Relaxed crystal structures

V2B (I4/mcm), relaxed in r2SCAN:
{"group": "I4/mcm", "cell": {"a": 5.326, "c": 4.401}, "sites": [["V", "8h", 0.1646, 0.6646, 0], ["B", "4a", 0, 0, 0.25]]}

V2B (I4/m), relaxed in r2SCAN:
{"group": "I4/m", "cell": {"a": 5.302, "c": 4.448}, "sites": [["V", "8h", 0.1716, 0.6578, 0], ["B", "4e", 0, 0, 0.2118]]}
